Relaxed structures from a DFT study of the B20 CoSi(001) / 7 atomic planes of N-terminated rock-salt TaN(111) / B20 CoSi(001) junction

They can include metastable forms and reference structures, such as a clean host or a free molecule. Learned potentials proposed many of the starting structures, and made any amorphous part.

The stack (Co100N48Si100Ta36), relaxed in r2SCAN under constraints:
284
Lattice="6.2043 0 0 -3.1022 15.7141 0 0 0 44" pbc="T T F"
Co 4.65 0.257 6.5
Si 3.68 2.484 6.549
Co 1.548 3.4 6.5
Si 0.578 5.627 6.549
Co 4.65 6.543 6.5
Si 3.68 8.77 6.549
Co 1.548 9.686 6.5
Si 0.578 11.913 6.549
Co -1.554 12.829 6.5
Si -2.524 15.055 6.549
Co 2.201 0.913 7.411
Si -0.001 1.9 7.367
Co 5.304 4.056 7.411
Si 3.102 5.043 7.367
Co 2.201 7.199 7.411
Si -0.001 8.185 7.367
Co -0.901 10.341 7.411
Si 3.102 11.328 7.367
Co 2.201 13.484 7.411
Si -0.001 14.471 7.367
Co 0.003 0.002 8.679
Si 4.075 0.918 8.728
Co 3.105 3.145 8.679
Si 0.973 4.061 8.728
Co 0.003 6.288 8.679
Si 4.075 7.204 8.728
Co 3.105 9.431 8.679
Si 0.973 10.347 8.728
Co 0.003 12.573 8.679
Si -2.129 13.489 8.728
Si 1.552 1.503 9.546
Si 4.654 4.645 9.546
Si 1.552 7.788 9.546
Si -1.55 10.931 9.546
Si 1.552 14.074 9.546
Co 5.554 2.489 9.59
Co 2.452 5.632 9.59
Co -0.65 8.775 9.59
Co 2.452 11.918 9.59
Co -0.65 15.061 9.59
Co 1.539 3.411 10.847
Co 4.643 0.25 10.855
Si 3.669 2.484 10.888
Si 0.577 5.644 10.898
Co 4.647 6.561 10.858
Si 3.681 8.8 10.929
Co 1.551 9.699 10.88
Si 0.58 11.89 10.933
Co -1.569 12.815 10.88
Si -2.532 15.029 10.904
Co 2.189 0.901 11.737
Si -0.002 1.898 11.7
Co 5.291 4.066 11.727
Si 3.09 5.064 11.71
Si 0.014 8.213 11.731
Si -0.003 14.455 11.73
Co 2.205 7.229 11.778
Co -0.898 10.334 11.803
Si 3.097 11.335 11.79
Co 2.199 13.465 11.788
Co 0.013 0 13.007
Si 4.062 0.921 13.031
Co 3.079 3.152 12.989
Si 0.952 4.083 13.047
Co 0.044 6.331 13.006
Co 0.015 12.571 13.024
Si 4.081 7.226 13.069
Co 3.09 9.457 13.096
Si -2.133 13.457 13.124
Si 0.973 10.354 13.256
Si 4.634 4.649 13.825
Si 1.569 1.49 13.872
Co 5.517 2.498 13.863
Co 2.448 5.632 13.922
Si 1.586 7.857 14
Co -0.583 8.725 13.962
Si -1.493 10.894 14.02
Si 1.512 14.022 13.957
Co -0.661 15.078 13.956
Co 2.431 11.914 14.11
Co 4.637 0.3 15.077
Co 1.456 3.338 15.15
Co 4.702 6.496 15.089
Si 3.646 2.533 15.249
Co -1.502 12.808 15.211
Si -2.538 15.086 15.241
Si 0.583 5.604 15.258
Si 3.709 8.705 15.257
Si 0.007 1.703 15.953
Co 5.211 4.04 15.988
Si 3.042 4.864 16.098
Co 2.375 7.083 16.061
Co 1.817 9.804 16.094
Co 2.376 0.962 16.167
Si 0.14 7.873 16.218
Co -0.9 10.039 16.183
Co 2.155 13.74 16.182
Si -0.087 14.458 16.155
Si 0.523 11.953 16.269
Si 3.216 11.63 16.368
Ta 0.63 3.507 17.683
N 3.423 1.599 17.832
N 2.352 4.52 17.775
N 0.325 1.562 17.872
N 5.059 4.302 17.936
N 0.282 7.121 17.925
N -1.006 14.679 17.893
N 1.873 14.668 17.929
N 3.427 6.974 17.95
N -1.163 9.57 18.037
N 1.84 9.586 18.05
N 3.439 11.916 18.138
N 0.399 12.117 18.077
Ta -2.715 13.852 18.631
Ta 3.452 8.696 18.804
Ta 4.975 0.783 18.958
Ta 3.562 3.32 19.042
Ta 1.845 6.138 19.015
Ta 1.955 0.767 19.093
Ta -1.094 6.061 19.073
Ta -1.084 11.257 19.172
Ta 0.382 8.749 19.28
Ta 0.392 13.856 19.292
Ta 1.81 11.231 19.373
N 0.477 4.963 20.057
N 1.919 2.588 20.158
N -2.808 15.481 20.249
N 3.469 5.242 20.332
N 2.149 13.117 20.315
N 4.998 2.465 20.364
N 2.014 7.79 20.405
N -1.335 7.88 20.369
N -1.3 12.989 20.43
N 0.487 15.709 20.354
N 3.485 10.336 20.475
N 0.153 10.345 20.615
Ta 5.186 4.365 21.379
Ta 0.467 1.678 21.457
Ta 1.867 4.263 21.473
Ta 0.296 6.81 21.451
Ta -1.193 14.847 21.525
Ta 0.412 12.16 21.628
Ta 3.382 1.657 21.659
Ta 1.858 9.584 21.727
Ta 1.886 14.703 21.747
Ta 3.514 6.996 21.813
Ta 3.317 12.126 21.818
Ta -1.374 9.434 21.909
N 3.588 3.498 22.646
N 0.311 3.456 22.791
N 1.802 6.035 22.839
N 5.112 0.841 22.853
N -1.086 5.947 22.896
N -1.228 11.353 22.911
N 0.215 13.832 22.926
N 1.589 0.672 22.996
N 0.328 8.542 22.95
N -2.706 14.028 23.003
N 3.282 8.834 23.118
N 1.882 11.217 23.115
Ta 1.968 2.569 23.907
Ta 3.402 -0.001 23.958
Ta 3.409 5.076 24.014
Ta 4.885 2.57 24.11
Ta -1.351 7.763 24.22
Ta 0.229 10.496 24.2
Ta 1.856 13.057 24.163
Ta 1.988 7.67 24.259
Ta -1.191 13.037 24.316
Ta 0.316 5.146 24.394
Ta 0.347 0.024 24.681
N 1.91 4.269 25.08
N 3.382 1.733 25.212
N 0.377 1.945 25.209
N 4.962 4.257 25.245
N 0.373 6.837 25.333
N -1.265 9.53 25.313
N -1.154 14.84 25.326
N 1.709 14.884 25.303
N 0.382 12.23 25.414
N 3.446 6.645 25.48
N 1.444 9.312 25.453
N 3.443 12.284 25.481
Ta 3.162 10.307 25.599
Si 3.277 1.865 27.027
Si 0.693 2.233 26.999
Co 1.523 6.697 27.021
Co 4.863 3.626 27.092
Si 3.828 5.763 27.082
Si 0.831 8.878 27.128
Co 1.587 12.69 27.077
Si 0.924 14.938 27.051
Co -1.338 15.707 27.095
Co -1.347 9.713 27.257
Si -2.248 12.012 27.335
Co 2.295 4.049 27.873
Si 0.111 5.13 27.95
Si 3.191 8.237 28.003
Si 0.114 11.333 28.004
Si 3.212 14.468 28.021
Co 5.396 0.86 28.058
Co -0.836 7.274 28.123
Co 2.418 10.369 28.111
Co -0.759 13.486 28.163
Co 0.11 3.127 29.198
Co 3.125 6.291 29.232
Si 1.131 0.926 29.268
Si 4.125 4.015 29.254
Si 1.046 7.23 29.339
Co 0.132 9.444 29.342
Co 0.11 15.712 29.264
Si -1.998 10.339 29.447
Co 3.176 12.586 29.355
Si 1.09 13.499 29.373
Si 4.7 1.534 30.097
Si 1.637 4.63 30.069
Co 2.504 2.499 30.22
Co -0.599 5.609 30.178
Si -1.492 7.782 30.193
Co 2.53 8.784 30.24
Si 1.644 10.955 30.213
Si -1.456 14.112 30.197
Co 2.535 15.08 30.22
Co -0.552 11.92 30.26
Co 4.724 3.413 31.449
Co 1.631 0.288 31.483
Si 0.638 2.496 31.491
Si 3.744 5.62 31.498
Co 1.626 6.534 31.464
Co -1.465 9.687 31.531
Co 1.638 12.858 31.521
Si 0.659 15.09 31.521
Si 0.66 8.76 31.55
Si 3.771 11.929 31.56
Si 3.18 1.921 32.333
Si 0.078 5.042 32.32
Co 5.378 0.944 32.374
Co 2.275 4.075 32.376
Co -0.83 7.191 32.383
Si 3.179 8.185 32.357
Co 2.281 10.35 32.401
Si 0.092 11.349 32.372
Co -0.82 13.511 32.391
Si 3.185 14.505 32.354
Co 3.188 0.013 33.661
Si 1.056 0.929 33.71
Co 0.086 3.156 33.661
Si 4.158 4.072 33.71
Co 3.188 6.299 33.661
Si 1.056 7.215 33.71
Co 0.086 9.442 33.661
Si 4.158 10.358 33.71
Co 3.188 12.585 33.661
Si 1.056 13.501 33.71
Si 4.736 1.514 34.528
Si 1.634 4.657 34.528
Si -1.468 7.799 34.528
Si 1.634 10.942 34.528
Si -1.468 14.085 34.528
Co 2.534 2.501 34.572
Co -0.568 5.643 34.572
Co 2.534 8.786 34.572
Co -0.568 11.929 34.572
Co 2.534 15.072 34.572
Co 1.63 0.269 35.839
Co 4.733 3.411 35.839
Co 1.63 6.554 35.839
Co -1.472 9.697 35.839
Co 1.63 12.84 35.839
Si 0.66 2.495 35.888
Si 3.763 5.638 35.888
Si 0.66 8.781 35.888
Si 3.763 11.924 35.888
Si 0.66 15.067 35.888
Si 3.184 1.911 36.706
Si 0.082 5.054 36.706
Si 3.184 8.197 36.706
Si 0.082 11.339 36.706
Si 3.184 14.482 36.706
Co 5.386 0.924 36.751
Co 2.284 4.067 36.751
Co -0.818 7.21 36.751
Co 2.284 10.353 36.751
Co -0.818 13.495 36.751

The stack (Co100N48Si100Ta36), relaxed in r2SCAN under constraints:
284
Lattice="6.2043 0 0 -3.1022 15.7141 0 0 0 44" pbc="T T F"
Co 4.65 0.257 6.5
Si 3.68 2.484 6.549
Co 1.548 3.4 6.5
Si 0.578 5.627 6.549
Co 4.65 6.543 6.5
Si 3.68 8.77 6.549
Co 1.548 9.686 6.5
Si 0.578 11.913 6.549
Co -1.554 12.829 6.5
Si -2.524 15.055 6.549
Co 2.201 0.913 7.411
Si -0.001 1.9 7.367
Co 5.304 4.056 7.411
Si 3.102 5.043 7.367
Co 2.201 7.199 7.411
Si -0.001 8.185 7.367
Co -0.901 10.341 7.411
Si 3.102 11.328 7.367
Co 2.201 13.484 7.411
Si -0.001 14.471 7.367
Co 0.003 0.002 8.679
Si 4.075 0.918 8.728
Co 3.105 3.145 8.679
Si 0.973 4.061 8.728
Co 0.003 6.288 8.679
Si 4.075 7.204 8.728
Co 3.105 9.431 8.679
Si 0.973 10.347 8.728
Co 0.003 12.573 8.679
Si -2.129 13.489 8.728
Si 1.552 1.503 9.546
Si 4.654 4.645 9.546
Si 1.552 7.788 9.546
Si -1.55 10.931 9.546
Si 1.552 14.074 9.546
Co 5.554 2.489 9.59
Co 2.452 5.632 9.59
Co -0.65 8.775 9.59
Co 2.452 11.918 9.59
Co -0.65 15.061 9.59
Co 1.543 3.409 10.847
Co 4.641 0.251 10.853
Si 3.672 2.485 10.888
Si 0.579 5.643 10.899
Co 4.651 6.561 10.861
Si 3.682 8.796 10.936
Co 1.553 9.699 10.886
Si 0.574 11.897 10.925
Co -1.573 12.817 10.872
Si -2.532 15.029 10.901
Co 2.191 0.902 11.734
Si 0 1.896 11.697
Co 5.298 4.065 11.731
Si 3.099 5.061 11.712
Si 0.016 8.214 11.742
Si -0.011 14.458 11.724
Co 2.213 7.22 11.783
Co -0.898 10.339 11.8
Si 3.098 11.335 11.777
Co 2.195 13.468 11.776
Co 0.014 -0.001 12.999
Si 4.062 0.916 13.028
Co 3.086 3.151 12.992
Si 0.96 4.074 13.05
Co 0.051 6.319 13.014
Co -0.003 12.578 13.016
Si 4.095 7.231 13.087
Co 3.129 9.477 13.107
Si -2.14 13.45 13.134
Si 0.975 10.387 13.209
Si 4.648 4.641 13.843
Si 1.575 1.482 13.869
Co 5.524 2.482 13.862
Co 2.469 5.615 13.931
Si 1.503 14.028 13.919
Si 1.6 7.79 13.984
Co -0.597 8.734 13.973
Si -1.465 10.896 14.033
Co -0.665 15.064 13.958
Co 2.432 11.944 14.062
Co 4.639 0.267 15.069
Co 4.723 6.487 15.112
Si 3.655 2.512 15.246
Co 1.47 3.333 15.155
Si -2.542 15.057 15.237
Si 0.597 5.577 15.267
Si 3.686 8.733 15.33
Co 1.601 9.715 15.327
Co -1.557 12.786 15.261
Si 0.011 1.673 15.93
Co 5.235 3.996 16.004
Co 2.351 0.95 16.113
Si 3.069 4.824 16.131
Co 2.411 7.017 16.089
Co 2.118 13.683 16.14
Si 0.199 7.828 16.239
Co -0.84 9.917 16.226
Si 3.207 11.336 16.247
Si 0.516 11.864 16.237
Si -0.097 14.438 16.186
Ta 0.679 3.426 17.681
N 2.399 4.431 17.813
N 0.372 1.48 17.876
N 3.459 1.509 17.882
N -0.905 14.601 17.916
N 1.886 14.637 17.89
N 5.102 4.212 17.96
N 3.479 6.893 18.012
N 0.356 7.026 17.957
N 3.507 11.645 18.021
N -1.093 9.45 18.082
N 0.474 11.959 18.063
Ta -2.657 13.625 18.17
N 1.936 9.439 18.294
Ta 3.544 8.581 18.945
Ta 5.038 0.655 18.979
Ta 1.974 0.66 19.065
Ta 3.619 3.221 19.083
Ta -1.03 5.951 19.103
Ta 1.911 6.029 19.079
Ta -1.029 11.156 19.222
Ta 0.445 8.621 19.298
Ta 0.513 13.678 19.328
Ta 1.918 11.209 19.392
N 2.514 13.156 19.95
N 0.528 4.862 20.109
N 1.989 2.458 20.193
N -2.71 15.517 20.292
N 5.058 2.364 20.4
N 3.52 5.151 20.382
N 0.475 15.567 20.37
N 2.049 7.691 20.504
N -1.252 7.781 20.465
N 3.554 10.249 20.531
N -1.178 12.875 20.493
N 0.293 10.24 20.644
Ta 5.224 4.268 21.418
Ta 0.516 1.629 21.499
Ta 1.906 4.149 21.521
Ta 0.348 6.688 21.516
Ta 2.063 14.548 21.56
Ta -1.18 14.72 21.57
Ta 3.437 1.533 21.7
Ta 0.465 12.078 21.699
Ta 3.375 12.107 21.721
Ta 1.964 9.5 21.847
Ta 3.569 6.918 21.882
Ta -1.284 9.39 21.981
N 3.627 3.394 22.682
N 5.144 0.673 22.865
N 0.354 3.401 22.872
N 1.858 5.927 22.893
N 1.666 0.602 22.974
N -1.019 5.846 22.954
N 0.408 8.452 22.99
N -1.199 11.287 22.962
N 0.373 13.796 22.965
N -2.67 13.906 23.061
N 3.385 8.765 23.219
N 2.007 11.161 23.151
Ta 2.031 2.459 23.953
Ta 3.49 4.988 24.047
Ta 0.337 15.65 23.995
Ta 4.975 2.487 24.108
Ta 0.321 10.404 24.236
Ta 1.935 12.921 24.245
Ta 2.045 7.58 24.298
Ta -1.258 7.677 24.264
Ta -1.086 12.895 24.34
Ta 0.392 5.028 24.479
Ta -2.718 15.62 24.658
N 1.996 4.157 25.123
N 3.46 1.636 25.245
N 0.445 1.819 25.236
N 5.011 4.146 25.291
N -1.107 14.763 25.318
N 1.769 14.803 25.329
N 0.443 6.753 25.374
N -1.176 9.431 25.372
N 3.518 6.561 25.51
N 1.534 9.224 25.5
N 0.476 12.179 25.491
N 3.537 12.203 25.528
Ta 3.255 10.222 25.626
Si 0.763 2.12 27.03
Si 3.353 1.775 27.059
Co 4.945 3.541 27.131
Si 3.895 5.683 27.125
Co 1.59 6.606 27.065
Co 1.65 12.607 27.134
Si 0.992 14.854 27.086
Co -1.267 15.608 27.127
Si 0.905 8.793 27.17
Co -1.273 9.625 27.303
Si -2.179 11.923 27.379
Co 2.369 3.965 27.914
Si 0.181 5.047 27.995
Si 3.259 8.153 28.048
Co 5.46 0.773 28.1
Si 0.181 11.244 28.053
Si 3.278 14.381 28.055
Co -0.769 7.189 28.168
Co 2.487 10.288 28.151
Co -0.692 13.396 28.206
Co 0.181 3.04 29.236
Si 1.2 0.837 29.305
Si 4.196 3.926 29.293
Co 3.194 6.205 29.276
Co 0.176 15.623 29.307
Si 1.114 7.143 29.383
Co 0.199 9.356 29.386
Co 3.244 12.502 29.397
Si 1.157 13.416 29.418
Si -1.931 10.252 29.49
Si 4.768 1.447 30.137
Si 1.707 4.542 30.11
Co -0.53 5.521 30.22
Si -1.424 7.695 30.237
Si -1.389 14.026 30.238
Co 2.572 2.411 30.26
Co 2.599 8.699 30.283
Si 1.713 10.869 30.256
Co -0.486 11.833 30.305
Co 2.604 14.994 30.262
Co 1.699 0.201 31.524
Si 0.706 2.409 31.532
Co 4.793 3.325 31.49
Si 3.813 5.532 31.54
Co 1.694 6.445 31.506
Si 0.728 8.673 31.593
Co -1.397 9.599 31.574
Si 3.838 11.843 31.603
Co 1.707 12.771 31.563
Si 0.727 15.003 31.563
Co 5.447 0.857 32.415
Si 3.248 1.834 32.374
Co 2.344 3.987 32.418
Si 0.147 4.954 32.361
Co -0.762 7.103 32.425
Si 3.247 8.097 32.399
Co 2.35 10.262 32.443
Si 0.161 11.262 32.415
Co -0.752 13.425 32.433
Si 3.253 14.419 32.396
Co 0.154 3.069 33.702
Co 3.256 6.212 33.702
Co 0.154 9.355 33.702
Co 3.256 12.498 33.702
Co 0.154 15.64 33.702
Si 1.124 0.842 33.751
Si 4.226 3.985 33.751
Si 1.124 7.128 33.751
Si -1.978 10.271 33.751
Si 1.124 13.414 33.751
Si 4.805 1.427 34.569
Co 2.603 2.413 34.613
Si 1.702 4.57 34.569
Co -0.5 5.556 34.613
Si -1.4 7.712 34.569
Co 2.603 8.699 34.613
Si 1.702 10.855 34.569
Co -0.5 11.842 34.613
Si -1.4 13.998 34.569
Co 2.603 14.985 34.613
Co 1.699 0.181 35.881
Si 0.729 2.408 35.93
Co 4.801 3.324 35.881
Si 3.831 5.551 35.93
Co 1.699 6.467 35.881
Si 0.729 8.694 35.93
Co -1.404 9.61 35.881
Si 3.831 11.837 35.93
Co 1.699 12.753 35.881
Si 0.729 14.98 35.93
Si 3.252 1.824 36.748
Si 0.15 4.967 36.748
Si 3.252 8.11 36.748
Si 0.15 11.252 36.748
Si 3.252 14.395 36.748
Co 5.454 0.837 36.792
Co 2.352 3.98 36.792
Co -0.75 7.123 36.792
Co 2.352 10.266 36.792
Co -0.75 13.408 36.792

The stack (Co100N48Si100Ta36), relaxed in r2SCAN under constraints:
284
Lattice="6.2043 0 0 -3.1022 15.7141 0 0 0 44" pbc="T T F"
Co 4.65 0.257 6.5
Si 3.68 2.484 6.549
Co 1.548 3.4 6.5
Si 0.578 5.627 6.549
Co 4.65 6.543 6.5
Si 3.68 8.77 6.549
Co 1.548 9.686 6.5
Si 0.578 11.913 6.549
Co -1.554 12.829 6.5
Si -2.524 15.055 6.549
Co 2.201 0.913 7.411
Si -0.001 1.9 7.367
Co 5.304 4.056 7.411
Si 3.102 5.043 7.367
Co 2.201 7.199 7.411
Si -0.001 8.185 7.367
Co -0.901 10.341 7.411
Si 3.102 11.328 7.367
Co 2.201 13.484 7.411
Si -0.001 14.471 7.367
Co 0.003 0.002 8.679
Si 4.075 0.918 8.728
Co 3.105 3.145 8.679
Si 0.973 4.061 8.728
Co 0.003 6.288 8.679
Si 4.075 7.204 8.728
Co 3.105 9.431 8.679
Si 0.973 10.347 8.728
Co 0.003 12.573 8.679
Si -2.129 13.489 8.728
Si 1.552 1.503 9.546
Si 4.654 4.645 9.546
Si 1.552 7.788 9.546
Si -1.55 10.931 9.546
Si 1.552 14.074 9.546
Co 5.554 2.489 9.59
Co 2.452 5.632 9.59
Co -0.65 8.775 9.59
Co 2.452 11.918 9.59
Co -0.65 15.061 9.59
Co 1.539 3.412 10.848
Co 4.643 0.25 10.853
Si 3.669 2.485 10.888
Si 0.577 5.646 10.9
Co 4.648 6.563 10.861
Si 3.681 8.798 10.929
Co 1.55 9.697 10.88
Si 0.578 11.888 10.931
Co -1.571 12.812 10.878
Si -2.532 15.029 10.901
Co 2.189 0.901 11.734
Si -0.002 1.898 11.699
Co 5.292 4.067 11.728
Si 3.091 5.065 11.712
Si 0.014 8.214 11.736
Si -0.003 14.454 11.726
Co 2.206 7.229 11.781
Co -0.897 10.331 11.804
Si 3.095 11.331 11.786
Co 2.199 13.461 11.784
Si 4.063 0.92 13.028
Co 3.081 3.152 12.989
Si 0.953 4.083 13.048
Co 0.047 6.336 13.011
Co 0.013 12.569 13.019
Co -3.09 15.71 13.002
Si 4.084 7.231 13.075
Co 3.089 9.455 13.094
Si -2.135 13.453 13.118
Si 0.971 10.354 13.254
Si 4.637 4.649 13.829
Si 1.57 1.486 13.87
Co 5.519 2.495 13.862
Co 2.449 5.631 13.925
Si 1.514 14.017 13.949
Si 1.593 7.853 14.007
Co -0.58 8.734 13.989
Si -1.501 10.893 14.01
Co -0.66 15.073 13.951
Co 2.418 11.908 14.119
Co 4.638 0.292 15.07
Co 1.457 3.334 15.148
Co 4.702 6.499 15.091
Si 3.65 2.531 15.248
Co -1.512 12.795 15.199
Si -2.542 15.07 15.226
Si 0.584 5.599 15.261
Si 3.691 8.718 15.266
Si 0.013 1.689 15.949
Co 5.218 4.034 15.991
Si 3.045 4.851 16.097
Co 2.384 7.067 16.077
Co 1.749 9.784 16.06
Si -0.089 14.442 16.129
Co 2.383 0.955 16.153
Si 0.124 7.879 16.206
Co -0.96 10.099 16.204
Si 0.525 11.947 16.238
Co 2.155 13.722 16.175
Si 3.222 11.583 16.353
Ta 0.637 3.479 17.694
N 0.342 1.528 17.843
N 3.443 1.596 17.807
N 2.351 4.509 17.768
N -1.013 14.647 17.828
N 5.079 4.301 17.937
N 3.41 6.978 17.907
N 0.254 7.124 17.902
N 1.889 14.654 17.915
N -1.222 9.54 18.037
N 1.825 9.592 18.031
N 3.373 11.928 18.13
N 0.397 12.105 18.063
Ta -2.701 13.866 18.674
Ta 4.969 0.771 18.906
Ta 3.406 8.664 18.854
Ta 1.818 6.149 18.956
Ta 2.008 0.732 19.067
Ta 3.555 3.331 19.072
Ta -1.112 6.054 19.059
Ta -1.124 11.268 19.062
Ta 0.363 8.742 19.256
Ta 0.357 13.879 19.25
Ta 1.782 11.213 19.38
N 1.847 2.608 20.064
N 0.488 5.015 20.101
N -2.787 15.492 20.246
N 5.042 2.474 20.298
N 3.465 5.24 20.317
N -1.375 7.855 20.337
N 3.666 0.003 20.354
N 2.028 7.731 20.374
N -1.347 12.936 20.405
N 2.089 13.098 20.352
N 0.039 10.395 20.547
N 3.419 10.363 20.56
Ta 0.475 1.708 21.388
Ta 5.191 4.342 21.372
Ta -1.097 14.791 21.426
Ta 1.909 4.234 21.474
Ta 0.288 6.863 21.462
Ta 3.373 1.721 21.554
Ta 1.685 9.499 21.593
Ta 0.398 12.15 21.646
Ta 3.537 6.921 21.803
Ta 1.894 14.698 21.751
Ta -1.344 9.395 21.869
Ta 3.333 12.152 21.868
N 3.66 3.427 22.693
N 1.716 0.722 22.801
N 5.088 0.886 22.799
N 0.321 3.437 22.78
N 1.797 6.034 22.836
N -1.037 5.91 22.887
N 0.197 13.793 22.941
N -2.634 14.073 22.881
N 0.325 8.563 22.985
N 3.186 8.683 22.958
N -1.157 11.251 23.042
N 1.664 11.151 23.066
Ta 1.971 2.581 23.885
Ta 0.302 15.685 23.93
Ta 3.429 5.05 23.963
Ta 1.915 13.109 24.147
Ta 4.979 2.517 24.213
Ta -1.317 7.731 24.156
Ta 3.355 10.363 24.222
Ta 2.012 7.652 24.344
Ta -1.363 13.134 24.324
Ta 0.361 5.125 24.375
Ta -2.834 15.596 24.377
Ta 0.217 10.537 24.638
N 1.928 4.232 25.096
N 3.382 1.725 25.157
N 0.44 1.822 25.163
N 4.99 4.253 25.222
N 0.384 6.845 25.294
N -1.358 9.467 25.283
N -1.187 14.94 25.277
N 1.688 14.955 25.309
N 1.735 9.432 25.361
N 0.368 12.329 25.398
N 3.433 6.609 25.477
N 3.404 12.132 25.472
Si 3.297 1.849 26.984
Si 0.714 2.165 26.958
Co 4.912 3.571 27.047
Co 1.595 6.715 26.954
Co 1.601 12.695 27.046
Si 0.952 14.942 27.031
Si 3.897 5.737 27.052
Si 1.019 8.929 27.074
Co -1.178 9.657 27.149
Co -1.27 15.688 27.104
Si -2.303 11.789 27.183
Co 2.335 4.029 27.795
Si 0.16 5.111 27.902
Si 3.293 8.253 27.961
Si 0.139 11.297 27.956
Si 3.239 14.432 27.964
Co 5.421 0.841 28.051
Co -0.768 7.24 28.072
Co -0.773 13.418 28.101
Co 2.415 10.35 28.184
Si 1.164 0.894 29.235
Co 0.15 3.111 29.155
Si 4.161 3.986 29.205
Co 3.174 6.271 29.172
Si 1.105 7.212 29.289
Co 0.178 9.404 29.313
Co 3.206 12.562 29.27
Si 1.104 13.463 29.31
Co 0.142 15.668 29.25
Si -1.932 10.291 29.365
Si 1.684 4.606 30.014
Si 4.729 1.501 30.071
Co -0.558 5.579 30.133
Si -1.438 7.752 30.147
Si -1.431 14.065 30.142
Co 2.54 2.474 30.18
Co 2.584 8.735 30.218
Si 1.673 10.921 30.195
Co -0.532 11.884 30.214
Co 2.56 15.044 30.183
Co 1.661 0.251 31.439
Si 0.674 2.467 31.448
Co 4.761 3.385 31.403
Co 1.672 6.496 31.418
Si 3.786 5.591 31.451
Si 0.703 8.728 31.51
Co -1.421 9.658 31.486
Si 3.799 11.898 31.504
Co 1.672 12.827 31.468
Si 0.688 15.051 31.481
Co 5.416 0.912 32.333
Si 3.215 1.889 32.289
Co 2.317 4.044 32.333
Si 0.12 5.011 32.273
Co -0.787 7.158 32.342
Si 3.227 8.155 32.318
Si 0.124 11.318 32.327
Co -0.787 13.477 32.349
Si 3.22 14.47 32.308
Co 2.321 10.321 32.363
Co 0.124 3.124 33.617
Co 3.226 6.267 33.617
Co 0.124 9.41 33.617
Co 3.226 12.553 33.617
Co 0.124 15.696 33.617
Si 1.094 0.897 33.666
Si 4.196 4.04 33.666
Si 1.094 7.183 33.666
Si -2.008 10.326 33.666
Si 1.094 13.469 33.666
Si 4.775 1.482 34.484
Co 2.573 2.469 34.528
Si 1.673 4.625 34.484
Co -0.529 5.611 34.528
Si -1.43 7.768 34.484
Co 2.573 8.754 34.528
Si 1.673 10.91 34.484
Co -0.529 11.897 34.528
Si -1.43 14.053 34.484
Co 2.573 15.04 34.528
Co 1.669 0.237 35.795
Si 0.699 2.463 35.844
Co 4.771 3.379 35.795
Si 3.801 5.606 35.844
Co 1.669 6.522 35.795
Si 0.699 8.749 35.844
Co -1.433 9.665 35.795
Si 3.801 11.892 35.844
Co 1.669 12.808 35.795
Si 0.699 15.035 35.844
Co 5.424 0.892 36.707
Si 3.223 1.879 36.662
Co 2.322 4.035 36.707
Si 0.12 5.022 36.662
Co -0.78 7.178 36.707
Si 3.223 8.165 36.662
Co 2.322 10.321 36.707
Si 0.12 11.308 36.662
Co -0.78 13.464 36.707
Si 3.223 14.45 36.662
